Relaxed structures from a DFT study of a vacancy of Se in free-standing monolayer 2H-MoSe2

They can include metastable forms and reference structures, such as a clean host or a free molecule. Learned potentials proposed many of the starting structures, and made any amorphous part.

A slab (Mo36Se71, charge +1, net moment 1 μB), relaxed in rev-vdW-DF2:
107
Lattice="19.8217 0 0 -9.9108 17.1661 0 0 0 19" pbc="T T F"
Se 0 1.907 7.726
Se 3.289 1.93 7.844
Se 16.532 1.93 7.843
Se -1.664 4.744 7.844
Se 1.665 4.745 7.844
Se -8.286 16.213 7.844
Se 8.286 16.213 7.843
Se 6.603 1.915 7.903
Se 9.911 1.913 7.918
Se 13.219 1.915 7.903
Se 4.957 4.769 7.902
Se 8.259 4.77 7.922
Se 11.563 4.77 7.922
Se 14.865 4.769 7.901
Se -3.308 7.622 7.903
Se 0 7.625 7.886
Se 3.308 7.622 7.903
Se 6.609 7.628 7.922
Se 9.911 7.629 7.928
Se 13.213 7.629 7.922
Se -4.96 10.488 7.918
Se -1.655 10.487 7.906
Se 1.655 10.487 7.906
Se 4.96 10.487 7.918
Se 8.261 10.489 7.922
Se 11.561 10.489 7.922
Se 9.911 13.35 7.901
Se -6.616 13.352 7.903
Se -3.308 13.35 7.906
Se 0 13.351 7.907
Se 3.308 13.35 7.906
Se 6.616 13.352 7.903
Se -4.959 16.215 7.886
Se -1.653 16.217 7.907
Se 1.653 16.217 7.907
Se 4.959 16.215 7.886
Mo 3.263 0.023 9.52
Mo 16.559 0.023 9.52
Mo 0 0.1 9.462
Mo -1.565 2.811 9.462
Mo 1.565 2.811 9.462
Mo 0 5.675 9.52
Mo 6.593 0.006 9.571
Mo 9.911 0.001 9.584
Mo 13.228 0.006 9.571
Mo 4.927 2.859 9.563
Mo 8.249 2.86 9.59
Mo 11.573 2.86 9.59
Mo 14.894 2.859 9.563
Mo -3.288 5.699 9.563
Mo 3.288 5.699 9.563
Mo 6.599 5.717 9.591
Mo 9.911 5.72 9.599
Mo 13.223 5.717 9.591
Mo -4.949 8.575 9.59
Mo -1.65 8.568 9.571
Mo 1.65 8.568 9.571
Mo 4.949 8.575 9.59
Mo 8.257 8.584 9.599
Mo 11.564 8.584 9.599
Mo -3.305 11.443 9.584
Mo 0 11.439 9.578
Mo 3.305 11.443 9.584
Mo -6.611 11.454 9.59
Mo 6.611 11.453 9.59
Mo 9.911 11.454 9.591
Mo -8.271 14.331 9.563
Mo -4.968 14.314 9.571
Mo -1.656 14.307 9.579
Mo 1.656 14.307 9.579
Mo 4.968 14.314 9.571
Mo 8.271 14.331 9.563
Se 3.184 1.91 11.191
Se 6.572 1.906 11.25
Se 13.25 1.906 11.25
Se 16.637 1.91 11.191
Se -1.594 4.664 11.191
Se 1.594 4.664 11.191
Se 4.929 4.753 11.249
Se 14.893 4.753 11.249
Se -3.285 7.599 11.25
Se 0 7.576 11.221
Se 3.285 7.599 11.25
Se -1.649 10.476 11.25
Se 1.649 10.476 11.25
Se -6.624 13.383 11.25
Se -3.315 13.36 11.25
Se 3.314 13.36 11.25
Se 6.624 13.382 11.25
Se 9.911 13.382 11.249
Se -5.002 16.239 11.222
Se -1.665 16.217 11.25
Se 1.665 16.217 11.25
Se 5.002 16.239 11.222
Se -8.321 16.315 11.191
Se 8.321 16.315 11.191
Se 9.911 1.906 11.26
Se 8.25 4.763 11.268
Se 11.572 4.763 11.268
Se 6.598 7.624 11.268
Se 9.911 7.629 11.274
Se 13.224 7.624 11.268
Se -4.954 10.491 11.26
Se 4.954 10.491 11.26
Se 8.259 10.501 11.268
Se 11.563 10.501 11.268
Se 0 13.351 11.25

A slab (Mo36Se71), relaxed in rev-vdW-DF2:
107
Lattice="19.8217 0 0 -9.9108 17.1661 0 0 0 19" pbc="T T F"
Se 0.002 1.906 7.722
Se 3.294 1.93 7.843
Se 16.53 1.93 7.84
Se -1.667 4.748 7.84
Se 1.665 4.745 7.843
Se -8.283 16.21 7.843
Se 8.287 16.212 7.842
Se 6.606 1.915 7.907
Se 9.911 1.913 7.923
Se 13.217 1.915 7.905
Se 4.96 4.77 7.904
Se 8.261 4.77 7.927
Se 11.561 4.771 7.927
Se 14.861 4.772 7.902
Se -3.309 7.624 7.905
Se 0 7.627 7.887
Se 3.309 7.622 7.906
Se 6.61 7.629 7.927
Se 9.911 7.629 7.934
Se 13.211 7.63 7.927
Se -4.96 10.487 7.923
Se -1.654 10.488 7.911
Se 1.656 10.488 7.91
Se 4.961 10.487 7.922
Se 8.261 10.488 7.927
Se 11.562 10.488 7.927
Se -6.614 13.349 7.906
Se -3.306 13.349 7.911
Se 3.308 13.349 7.91
Se 6.616 13.35 7.906
Se 9.912 13.346 7.903
Se 0.001 13.351 7.912
Se -4.956 16.213 7.889
Se -1.651 16.216 7.911
Se 1.653 16.216 7.91
Se 4.958 16.213 7.887
Mo 3.265 0.023 9.518
Mo 16.559 0.024 9.515
Mo 0.002 0.099 9.457
Mo -1.566 2.812 9.454
Mo 1.567 2.809 9.457
Mo -0.001 5.675 9.516
Mo 6.595 0.006 9.573
Mo 9.912 0.001 9.587
Mo 13.229 0.006 9.572
Mo 4.928 2.859 9.562
Mo 8.251 2.86 9.593
Mo 11.573 2.86 9.593
Mo 14.895 2.86 9.56
Mo -3.289 5.699 9.56
Mo 3.288 5.697 9.561
Mo 6.6 5.717 9.594
Mo 9.911 5.72 9.604
Mo 13.221 5.718 9.593
Mo -4.95 8.576 9.593
Mo -1.65 8.568 9.572
Mo 1.651 8.568 9.572
Mo 4.95 8.575 9.593
Mo 8.258 8.584 9.604
Mo 11.564 8.584 9.604
Mo -3.304 11.443 9.587
Mo 0.001 11.439 9.582
Mo 3.306 11.443 9.586
Mo -6.61 11.452 9.593
Mo 6.611 11.453 9.593
Mo 9.911 11.452 9.594
Mo -8.271 14.33 9.562
Mo -4.967 14.313 9.573
Mo -1.655 14.307 9.582
Mo 1.657 14.307 9.582
Mo 4.969 14.314 9.572
Mo 8.273 14.331 9.561
Se 3.185 1.909 11.187
Se 6.572 1.906 11.249
Se 13.253 1.907 11.248
Se 16.639 1.91 11.184
Se -1.594 4.663 11.184
Se 1.593 4.663 11.185
Se 4.928 4.752 11.248
Se 14.893 4.753 11.247
Se -3.284 7.598 11.248
Se 0 7.573 11.219
Se 3.284 7.597 11.248
Se -6.624 13.383 11.249
Se 6.626 13.384 11.248
Se 9.911 13.383 11.248
Se -5.002 16.239 11.221
Se 5.005 16.24 11.219
Se -8.32 16.314 11.186
Se 8.321 16.316 11.185
Se 9.912 1.905 11.262
Se 8.25 4.762 11.27
Se 11.572 4.762 11.27
Se 6.597 7.624 11.27
Se 9.911 7.629 11.278
Se 13.224 7.624 11.27
Se -4.953 10.491 11.262
Se -1.649 10.475 11.25
Se 1.65 10.475 11.25
Se 4.954 10.491 11.261
Se 8.259 10.501 11.27
Se 11.563 10.501 11.27
Se -3.314 13.36 11.251
Se 0.001 13.351 11.252
Se 3.316 13.361 11.25
Se -1.664 16.217 11.251
Se 1.667 16.217 11.25

A slab (Mo81Se161), relaxed in r2SCAN+rVV10:
242
Lattice="29.733 0 0 -14.8665 25.7495 0 0 0 19" pbc="T T F"
Se 0 1.907 7.712
Se 3.291 1.93 7.835
Se 26.442 1.93 7.835
Se -1.665 4.746 7.835
Se 1.665 4.746 7.835
Se -13.241 24.795 7.834
Se 13.241 24.796 7.835
Se 6.604 1.914 7.91
Se 9.909 1.911 7.945
Se 19.824 1.911 7.946
Se 23.13 1.914 7.912
Se 4.96 4.771 7.904
Se 8.261 4.771 7.941
Se 21.472 4.771 7.941
Se 24.773 4.771 7.904
Se -3.308 7.623 7.911
Se 0 7.628 7.889
Se 3.308 7.623 7.911
Se 6.61 7.63 7.941
Se 23.123 7.63 7.941
Se -4.958 10.487 7.946
Se -1.654 10.489 7.928
Se 1.654 10.489 7.928
Se 4.958 10.487 7.945
Se 0 13.351 7.945
Se -9.915 19.073 7.945
Se -6.609 19.072 7.95
Se 9.915 19.073 7.945
Se 13.216 19.071 7.941
Se 16.517 19.071 7.94
Se -11.571 21.934 7.91
Se -8.261 21.933 7.928
Se -4.955 21.935 7.945
Se 4.956 21.935 7.945
Se 8.261 21.933 7.928
Se 11.571 21.935 7.911
Se 14.867 21.929 7.904
Se -9.912 24.797 7.888
Se -6.607 24.798 7.928
Se -3.303 24.798 7.95
Se 6.607 24.798 7.929
Se 9.912 24.796 7.889
Se 13.214 1.911 7.96
Se 16.519 1.91 7.96
Se 11.564 4.771 7.961
Se 14.867 4.771 7.968
Se 18.17 4.771 7.962
Se 9.913 7.63 7.961
Se 13.215 7.63 7.972
Se 16.518 7.63 7.972
Se 19.821 7.63 7.962
Se 8.262 10.49 7.961
Se 11.564 10.49 7.972
Se 14.867 10.49 7.975
Se 18.169 10.49 7.972
Se 21.472 10.49 7.961
Se -6.61 13.349 7.96
Se 6.61 13.349 7.96
Se -3.306 13.35 7.95
Se 3.306 13.35 7.95
Se 9.913 13.35 7.967
Se 13.216 13.35 7.971
Se 16.518 13.35 7.972
Se 19.82 13.35 7.968
Se -8.262 16.211 7.96
Se -4.958 16.211 7.957
Se -1.653 16.212 7.955
Se 1.653 16.212 7.955
Se 4.958 16.211 7.957
Se 8.262 16.211 7.96
Se 11.565 16.211 7.961
Se 14.867 16.211 7.961
Se 18.169 16.211 7.961
Se -3.304 19.073 7.954
Se 0 19.074 7.956
Se 3.305 19.073 7.955
Se 6.61 19.072 7.95
Se -1.651 21.936 7.955
Se 1.652 21.936 7.955
Se 0 24.798 7.957
Se 3.304 24.798 7.951
Mo 0 0.103 9.432
Mo -1.562 2.81 9.431
Mo 1.563 2.809 9.432
Mo 3.26 0.025 9.496
Mo 26.473 0.025 9.497
Mo 4.921 2.86 9.545
Mo 24.812 2.86 9.545
Mo -3.285 5.692 9.545
Mo 0 5.672 9.497
Mo 3.286 5.692 9.545
Mo -13.231 22.919 9.544
Mo 13.231 22.919 9.545
Mo 6.586 0.008 9.563
Mo 9.9 0.002 9.597
Mo 13.211 0.001 9.613
Mo 16.522 0.001 9.613
Mo 19.834 0.002 9.598
Mo 23.147 0.008 9.565
Mo 8.24 2.859 9.59
Mo 11.555 2.86 9.613
Mo 14.867 2.861 9.62
Mo 18.179 2.86 9.613
Mo 21.494 2.859 9.591
Mo 6.594 5.714 9.587
Mo 9.903 5.719 9.612
Mo 13.212 5.72 9.625
Mo 16.521 5.72 9.625
Mo 19.83 5.719 9.613
Mo 23.139 5.714 9.588
Mo -4.944 8.567 9.591
Mo -1.648 8.561 9.564
Mo 1.648 8.561 9.564
Mo 4.944 8.567 9.59
Mo 8.252 8.578 9.612
Mo 11.559 8.581 9.626
Mo 14.867 8.582 9.631
Mo 18.174 8.581 9.627
Mo 21.481 8.578 9.613
Mo -6.603 11.437 9.613
Mo -3.3 11.433 9.598
Mo 0 11.431 9.589
Mo 3.3 11.433 9.598
Mo 6.603 11.437 9.613
Mo 9.908 11.443 9.624
Mo 13.214 11.445 9.631
Mo 16.519 11.445 9.631
Mo 19.825 11.443 9.625
Mo -8.259 14.305 9.62
Mo -4.954 14.301 9.613
Mo -1.651 14.299 9.607
Mo 1.652 14.299 9.607
Mo 4.955 14.301 9.613
Mo 8.259 14.305 9.62
Mo 11.563 14.308 9.624
Mo 14.867 14.309 9.626
Mo 18.17 14.308 9.625
Mo -9.914 17.174 9.613
Mo -6.61 17.169 9.613
Mo -3.305 17.165 9.612
Mo 0 17.164 9.612
Mo 3.305 17.165 9.612
Mo 6.61 17.169 9.613
Mo 9.915 17.174 9.613
Mo 13.216 17.175 9.612
Mo 16.517 17.175 9.612
Mo -11.571 20.045 9.59
Mo -8.267 20.036 9.597
Mo -4.96 20.031 9.606
Mo -1.653 20.028 9.612
Mo 1.654 20.028 9.612
Mo 4.961 20.031 9.607
Mo 8.267 20.036 9.598
Mo 11.571 20.045 9.59
Mo 14.867 20.043 9.586
Mo -9.928 22.903 9.563
Mo -6.618 22.895 9.588
Mo -3.309 22.891 9.606
Mo 0 22.89 9.612
Mo 3.309 22.891 9.607
Mo 6.619 22.895 9.589
Mo 9.929 22.903 9.564
Se 3.176 1.909 11.15
Se 1.589 4.657 11.15
Se -13.28 24.906 11.15
Se 13.28 24.906 11.15
Se 6.555 1.907 11.224
Se 23.178 1.907 11.225
Se 26.558 1.909 11.15
Se -1.589 4.656 11.15
Se 4.919 4.747 11.22
Se 24.814 4.747 11.22
Se -3.277 7.584 11.224
Se 0 7.562 11.193
Se 3.278 7.584 11.224
Se -1.645 10.457 11.239
Se 1.645 10.457 11.239
Se -11.589 21.98 11.223
Se -8.284 21.957 11.238
Se 8.285 21.957 11.239
Se 11.589 21.98 11.224
Se 14.867 21.977 11.219
Se -9.969 24.83 11.192
Se -6.639 24.806 11.238
Se 6.64 24.806 11.239
Se 9.97 24.829 11.193
Se 9.886 1.906 11.256
Se 13.207 1.906 11.272
Se 16.526 1.906 11.272
Se 19.847 1.906 11.257
Se 8.235 4.759 11.254
Se 11.551 4.763 11.274
Se 14.867 4.765 11.28
Se 18.182 4.763 11.274
Se 21.498 4.759 11.255
Se 6.587 7.613 11.254
Se 9.898 7.622 11.274
Se 13.21 7.626 11.285
Se 16.523 7.626 11.285
Se 19.835 7.622 11.275
Se 23.146 7.613 11.255
Se -4.942 10.469 11.257
Se 4.942 10.469 11.257
Se 8.249 10.482 11.274
Se 11.558 10.489 11.284
Se 14.867 10.491 11.288
Se 18.176 10.489 11.285
Se 21.484 10.483 11.274
Se -6.602 13.346 11.272
Se -3.299 13.337 11.262
Se 0 13.333 11.257
Se 3.299 13.337 11.262
Se 6.602 13.346 11.272
Se 9.908 13.353 11.28
Se 13.214 13.357 11.284
Se 16.52 13.357 11.284
Se 19.825 13.354 11.28
Se -8.262 16.22 11.272
Se -4.957 16.212 11.269
Se -1.652 16.207 11.267
Se 1.652 16.206 11.267
Se 4.957 16.212 11.269
Se 8.262 16.22 11.272
Se 11.565 16.225 11.274
Se 14.867 16.227 11.274
Se 18.169 16.225 11.274
Se -9.922 19.096 11.256
Se -6.617 19.085 11.262
Se -3.309 19.077 11.266
Se 0 19.074 11.268
Se 3.309 19.076 11.267
Se 6.618 19.084 11.262
Se 9.923 19.095 11.256
Se 13.219 19.099 11.254
Se 16.514 19.099 11.254
Se -4.971 21.944 11.256
Se -1.657 21.938 11.266
Se 1.657 21.938 11.267
Se 4.971 21.944 11.257
Se -3.318 24.799 11.262
Se 0 24.797 11.269
Se 3.318 24.799 11.262

A slab (Mo36Se71, charge -1, net moment 1 μB), relaxed in rev-vdW-DF2:
107
Lattice="19.8217 0 0 -9.9108 17.1661 0 0 0 19" pbc="T T F"
Se 0 1.927 7.724
Se 3.33 1.913 7.815
Se 16.492 1.913 7.814
Se -1.663 4.759 7.839
Se 1.663 4.758 7.841
Se 6.617 1.909 7.9
Se 9.911 1.909 7.918
Se 13.205 1.909 7.899
Se 4.963 4.772 7.898
Se 8.262 4.772 7.924
Se 11.559 4.772 7.924
Se 14.858 4.772 7.897
Se -3.308 7.627 7.906
Se 0 7.624 7.891
Se 3.308 7.627 7.907
Se 6.61 7.634 7.93
Se 9.911 7.636 7.937
Se 13.212 7.634 7.929
Se -4.961 10.492 7.928
Se -1.654 10.486 7.915
Se 1.654 10.486 7.915
Se 4.961 10.491 7.928
Se 8.261 10.498 7.934
Se 11.56 10.498 7.934
Se -3.303 13.345 7.913
Se 0 13.345 7.914
Se 3.303 13.345 7.912
Se -6.616 13.358 7.912
Se 6.616 13.358 7.912
Se 9.911 13.36 7.914
Se -8.287 16.226 7.857
Se -4.947 16.205 7.884
Se -1.648 16.209 7.907
Se 1.647 16.208 7.907
Se 4.947 16.204 7.883
Se 8.287 16.226 7.856
Mo 1.634 2.779 9.429
Mo 18.188 2.78 9.428
Mo 3.288 0.023 9.515
Mo 16.534 0.023 9.514
Mo 0 0.139 9.476
Mo 0 5.681 9.522
Mo 6.603 0.001 9.568
Mo 13.219 0.001 9.567
Mo 4.939 2.852 9.552
Mo 8.254 2.858 9.588
Mo 11.567 2.858 9.588
Mo 14.883 2.852 9.55
Mo 3.293 5.699 9.554
Mo 6.603 5.717 9.59
Mo 9.911 5.722 9.602
Mo 13.219 5.717 9.589
Mo 16.528 5.699 9.553
Mo -4.948 8.578 9.594
Mo -1.648 8.569 9.575
Mo 1.649 8.569 9.576
Mo 4.948 8.578 9.595
Mo 8.257 8.589 9.607
Mo 11.564 8.589 9.607
Mo -3.302 11.443 9.59
Mo 0 11.437 9.586
Mo 3.302 11.443 9.59
Mo -6.61 11.459 9.598
Mo 6.61 11.459 9.598
Mo 9.911 11.463 9.601
Mo -8.27 14.341 9.569
Mo -4.959 14.312 9.574
Mo -1.653 14.304 9.582
Mo 1.653 14.303 9.582
Mo 4.959 14.312 9.574
Mo 8.27 14.341 9.568
Mo 0 17.163 9.583
Se 3.21 1.898 11.196
Se 6.577 1.904 11.242
Se 13.245 1.904 11.241
Se 16.612 1.898 11.194
Se -1.606 4.638 11.165
Se 1.605 4.638 11.165
Se 4.929 4.747 11.238
Se 14.893 4.747 11.236
Se -3.284 7.592 11.247
Se 0 7.571 11.224
Se 3.284 7.592 11.248
Se -4.991 16.237 11.219
Se -1.662 16.215 11.249
Se 1.662 16.215 11.249
Se 4.991 16.237 11.218
Se -8.312 16.338 11.192
Se 8.311 16.337 11.191
Se 9.911 1.903 11.257
Se 8.25 4.761 11.266
Se 11.572 4.761 11.266
Se 6.597 7.623 11.269
Se 9.911 7.631 11.276
Se 13.225 7.623 11.268
Se -4.953 10.492 11.264
Se -1.649 10.473 11.255
Se 1.649 10.473 11.255
Se 4.953 10.492 11.264
Se 8.258 10.507 11.274
Se 11.564 10.507 11.274
Se 0 13.349 11.254
Se -6.622 13.392 11.253
Se -3.31 13.359 11.254
Se 3.31 13.359 11.253
Se 6.621 13.392 11.252
Se 9.911 13.399 11.254

A slab (Mo81Se161, charge -1, net moment 1 μB), relaxed in r2SCAN+rVV10:
242
Lattice="29.733 0 0 -14.8665 25.7495 0 0 0 19" pbc="T T F"
Se 0 1.928 7.715
Se 3.334 1.908 7.802
Se 26.399 1.908 7.802
Se -1.66 4.769 7.824
Se 1.66 4.769 7.824
Se -13.239 24.805 7.844
Se 13.239 24.805 7.844
Se 6.621 1.906 7.901
Se 9.917 1.906 7.939
Se 19.816 1.906 7.939
Se 23.112 1.906 7.901
Se 4.964 4.77 7.893
Se 8.265 4.769 7.933
Se 21.468 4.769 7.933
Se 24.769 4.77 7.893
Se -3.306 7.63 7.908
Se 0 7.633 7.89
Se 3.306 7.63 7.908
Se 6.609 7.632 7.938
Se 23.124 7.632 7.937
Se -4.956 10.49 7.948
Se -1.653 10.494 7.933
Se 1.653 10.494 7.933
Se 4.956 10.49 7.948
Se 13.216 19.079 7.948
Se 16.517 19.079 7.948
Se -11.57 21.94 7.916
Se -8.254 21.928 7.929
Se -4.95 21.929 7.946
Se 4.95 21.929 7.946
Se 8.254 21.928 7.929
Se 11.57 21.94 7.916
Se 14.866 21.94 7.912
Se -9.899 24.786 7.884
Se -6.597 24.79 7.924
Se -3.298 24.792 7.947
Se 3.298 24.792 7.947
Se 6.597 24.79 7.924
Se 9.899 24.786 7.884
Se 13.217 1.907 7.955
Se 16.516 1.907 7.955
Se 11.565 4.769 7.955
Se 14.866 4.77 7.962
Se 18.168 4.769 7.955
Se 9.912 7.632 7.958
Se 13.215 7.632 7.968
Se 16.518 7.632 7.968
Se 19.821 7.632 7.958
Se 8.26 10.493 7.961
Se 11.563 10.494 7.971
Se 14.866 10.494 7.974
Se 18.17 10.494 7.971
Se 21.473 10.493 7.961
Se -6.608 13.352 7.964
Se -3.304 13.352 7.956
Se 0 13.353 7.952
Se 3.304 13.352 7.956
Se 6.608 13.352 7.964
Se 9.912 13.354 7.97
Se 13.215 13.356 7.974
Se 16.518 13.356 7.974
Se 19.821 13.354 7.97
Se -8.261 16.214 7.965
Se -4.956 16.211 7.962
Se -1.652 16.211 7.96
Se 1.652 16.211 7.96
Se 4.956 16.211 7.962
Se 8.261 16.214 7.965
Se 11.564 16.217 7.966
Se 14.866 16.218 7.967
Se 18.168 16.217 7.966
Se -9.914 19.077 7.951
Se -6.606 19.07 7.954
Se -3.302 19.07 7.958
Se 0 19.07 7.96
Se 3.302 19.07 7.958
Se 6.606 19.07 7.954
Se 9.914 19.077 7.951
Se -1.65 21.93 7.955
Se 1.65 21.93 7.955
Se 0 24.793 7.955
Mo 0 0.129 9.443
Mo 1.639 2.788 9.394
Mo 28.094 2.788 9.394
Mo 3.285 0.02 9.493
Mo 26.448 0.02 9.493
Mo 4.936 2.85 9.529
Mo 24.797 2.85 9.529
Mo -3.291 5.696 9.531
Mo 0 5.686 9.499
Mo 3.291 5.696 9.531
Mo -13.228 22.927 9.549
Mo 13.228 22.926 9.549
Mo 6.6 0.001 9.558
Mo 9.908 -0.002 9.594
Mo 13.214 -0.002 9.61
Mo 16.519 -0.002 9.61
Mo 19.825 -0.002 9.594
Mo 23.132 0.001 9.558
Mo 8.251 2.856 9.582
Mo 11.56 2.858 9.607
Mo 14.866 2.859 9.615
Mo 18.173 2.858 9.607
Mo 21.482 2.856 9.582
Mo 6.599 5.712 9.578
Mo 9.905 5.717 9.606
Mo 13.213 5.72 9.619
Mo 16.52 5.72 9.619
Mo 19.828 5.717 9.606
Mo 23.134 5.712 9.578
Mo -4.944 8.569 9.589
Mo -1.647 8.566 9.566
Mo 1.647 8.566 9.566
Mo 4.944 8.569 9.589
Mo 8.252 8.578 9.609
Mo 11.559 8.582 9.622
Mo 14.866 8.583 9.627
Mo 18.173 8.582 9.622
Mo 21.481 8.578 9.609
Mo -6.602 11.439 9.615
Mo -3.299 11.436 9.602
Mo 0 11.435 9.596
Mo 3.299 11.436 9.602
Mo 6.602 11.439 9.615
Mo 9.908 11.445 9.625
Mo 13.214 11.447 9.63
Mo 16.519 11.447 9.63
Mo 19.825 11.444 9.625
Mo -8.258 14.307 9.623
Mo -4.953 14.303 9.618
Mo -1.651 14.301 9.613
Mo 1.651 14.301 9.613
Mo 4.953 14.303 9.618
Mo 8.258 14.307 9.623
Mo 11.562 14.312 9.627
Mo 14.866 14.314 9.629
Mo 18.171 14.312 9.627
Mo -9.913 17.176 9.618
Mo -6.607 17.169 9.618
Mo -3.303 17.165 9.617
Mo 0 17.164 9.617
Mo 3.303 17.165 9.617
Mo 6.607 17.169 9.618
Mo 9.913 17.176 9.618
Mo 13.215 17.181 9.618
Mo 16.518 17.181 9.618
Mo -11.569 20.05 9.596
Mo -8.261 20.035 9.602
Mo -4.956 20.028 9.61
Mo -1.652 20.026 9.615
Mo 1.652 20.026 9.615
Mo 4.956 20.028 9.61
Mo 8.261 20.035 9.602
Mo 11.569 20.05 9.596
Mo 14.866 20.051 9.594
Mo -9.917 22.899 9.565
Mo -6.61 22.89 9.589
Mo -3.304 22.887 9.607
Mo 0 22.886 9.612
Mo 3.304 22.887 9.607
Mo 6.61 22.89 9.589
Mo 9.917 22.899 9.565
Se -1.603 4.637 11.126
Se 1.603 4.637 11.126
Se 3.204 1.899 11.153
Se 6.565 1.905 11.214
Se 23.168 1.905 11.214
Se 26.529 1.899 11.153
Se 4.919 4.741 11.203
Se 24.814 4.741 11.203
Se 8.236 4.756 11.246
Se 21.497 4.756 11.246
Se -3.278 7.579 11.22
Se 0 7.564 11.197
Se 3.278 7.579 11.22
Se 6.587 7.608 11.248
Se 23.146 7.608 11.248
Se -1.645 10.458 11.244
Se 1.645 10.458 11.244
Se -11.585 21.988 11.227
Se -8.276 21.956 11.242
Se 8.276 21.956 11.242
Se 11.585 21.988 11.227
Se 14.866 21.992 11.225
Se -9.954 24.826 11.19
Se -6.631 24.804 11.237
Se 6.631 24.804 11.237
Se 9.954 24.826 11.19
Se -13.272 24.925 11.152
Se 13.272 24.925 11.152
Se 9.892 1.904 11.251
Se 13.209 1.904 11.267
Se 16.524 1.904 11.267
Se 19.841 1.904 11.251
Se 11.552 4.762 11.267
Se 14.866 4.764 11.274
Se 18.181 4.762 11.267
Se 9.898 7.62 11.269
Se 13.21 7.625 11.279
Se 16.523 7.625 11.279
Se 19.835 7.62 11.269
Se -4.942 10.468 11.258
Se 4.942 10.468 11.258
Se 8.249 10.481 11.273
Se 11.557 10.488 11.282
Se 14.866 10.491 11.285
Se 18.176 10.488 11.282
Se 21.484 10.481 11.273
Se -6.602 13.345 11.275
Se -3.299 13.338 11.268
Se 0 13.335 11.264
Se 3.299 13.338 11.268
Se 6.602 13.346 11.275
Se 9.908 13.354 11.281
Se 13.214 13.359 11.285
Se 16.519 13.359 11.285
Se 19.825 13.354 11.281
Se -8.261 16.221 11.276
Se -4.955 16.212 11.274
Se -1.652 16.207 11.273
Se 1.651 16.207 11.273
Se 4.955 16.212 11.274
Se 8.261 16.221 11.276
Se 11.564 16.229 11.277
Se 14.866 16.232 11.278
Se 18.169 16.229 11.277
Se -9.92 19.099 11.261
Se -6.614 19.084 11.266
Se -3.307 19.076 11.271
Se 0 19.073 11.273
Se 3.307 19.076 11.271
Se 6.614 19.084 11.266
Se 9.92 19.099 11.261
Se 13.218 19.107 11.259
Se 16.515 19.107 11.259
Se -4.966 21.942 11.258
Se -1.655 21.936 11.268
Se 1.655 21.936 11.268
Se 4.966 21.942 11.258
Se -3.314 24.797 11.26
Se 0 24.795 11.267
Se 3.314 24.797 11.26

A slab (Mo36Se71, charge -2, net moment 2 μB), relaxed in rev-vdW-DF2:
107
Lattice="19.8217 0 0 -9.9108 17.1661 0 0 0 19" pbc="T T F"
Se 0.001 1.907 7.728
Se 3.319 1.909 7.819
Se 16.505 1.909 7.82
Se -1.661 4.781 7.82
Se 1.659 4.779 7.821
Se -8.253 16.2 7.821
Se 8.253 16.199 7.819
Se 6.611 1.907 7.901
Se 9.911 1.908 7.923
Se 13.211 1.907 7.901
Se 4.956 4.769 7.896
Se 8.259 4.767 7.926
Se 11.562 4.768 7.926
Se 14.865 4.77 7.896
Se -3.305 7.633 7.901
Se 0 7.644 7.88
Se 3.305 7.632 7.901
Se 6.606 7.63 7.927
Se 9.911 7.629 7.935
Se 13.215 7.63 7.926
Se -4.956 10.49 7.923
Se -1.653 10.497 7.909
Se 1.653 10.497 7.909
Se 4.955 10.49 7.923
Se 8.258 10.491 7.926
Se 11.563 10.491 7.927
Se -6.605 13.349 7.901
Se -3.298 13.347 7.909
Se 3.299 13.347 7.909
Se 6.605 13.348 7.901
Se 0 13.351 7.914
Se 9.911 13.35 7.896
Se -4.943 16.205 7.88
Se -1.645 16.21 7.909
Se 1.646 16.21 7.909
Se 4.943 16.205 7.88
Mo -0.002 0.049 9.421
Mo -1.608 2.838 9.421
Mo 1.611 2.833 9.421
Mo 3.289 0.011 9.508
Mo 16.535 0.008 9.508
Mo 4.932 2.851 9.548
Mo 14.89 2.852 9.547
Mo -3.285 5.707 9.547
Mo -0.002 5.704 9.509
Mo 3.283 5.706 9.548
Mo -8.263 14.33 9.547
Mo 8.263 14.33 9.548
Mo 8.252 2.856 9.59
Mo 11.571 2.856 9.59
Mo 6.597 5.716 9.588
Mo 9.911 5.718 9.602
Mo 13.224 5.716 9.588
Mo -4.947 8.579 9.59
Mo -1.646 8.583 9.569
Mo 1.646 8.583 9.569
Mo 4.946 8.579 9.59
Mo 8.255 8.585 9.602
Mo 11.566 8.585 9.602
Mo -3.3 11.446 9.587
Mo 0 11.443 9.583
Mo 3.3 11.446 9.587
Mo -6.606 11.454 9.59
Mo 6.606 11.453 9.59
Mo 9.911 11.456 9.588
Mo -4.952 14.31 9.569
Mo -1.652 14.305 9.583
Mo 1.653 14.305 9.583
Mo 4.953 14.31 9.568
Mo -3.306 17.161 9.568
Mo 0 17.162 9.587
Mo 3.307 17.161 9.568
Se 3.184 1.907 11.175
Se 6.568 1.901 11.241
Se 13.255 1.901 11.241
Se 16.64 1.906 11.173
Se -1.592 4.665 11.174
Se 1.59 4.663 11.172
Se 4.916 4.746 11.231
Se 14.905 4.746 11.231
Se -3.279 7.599 11.241
Se 0 7.585 11.215
Se 3.278 7.598 11.241
Se -6.622 13.389 11.241
Se 6.622 13.389 11.241
Se 9.911 13.396 11.231
Se -4.993 16.235 11.215
Se 4.994 16.235 11.215
Se -8.319 16.319 11.172
Se 8.318 16.317 11.174
Se 9.911 1.903 11.259
Se 8.246 4.76 11.264
Se 11.576 4.76 11.264
Se 6.593 7.622 11.264
Se 9.911 7.629 11.272
Se 13.228 7.622 11.264
Se -4.952 10.493 11.259
Se -1.649 10.48 11.253
Se 1.649 10.48 11.253
Se 4.951 10.492 11.259
Se 8.259 10.506 11.264
Se 11.563 10.506 11.264
Se -3.311 13.359 11.253
Se 0 13.351 11.254
Se 3.311 13.36 11.253
Se -1.662 16.215 11.253
Se 1.663 16.215 11.253
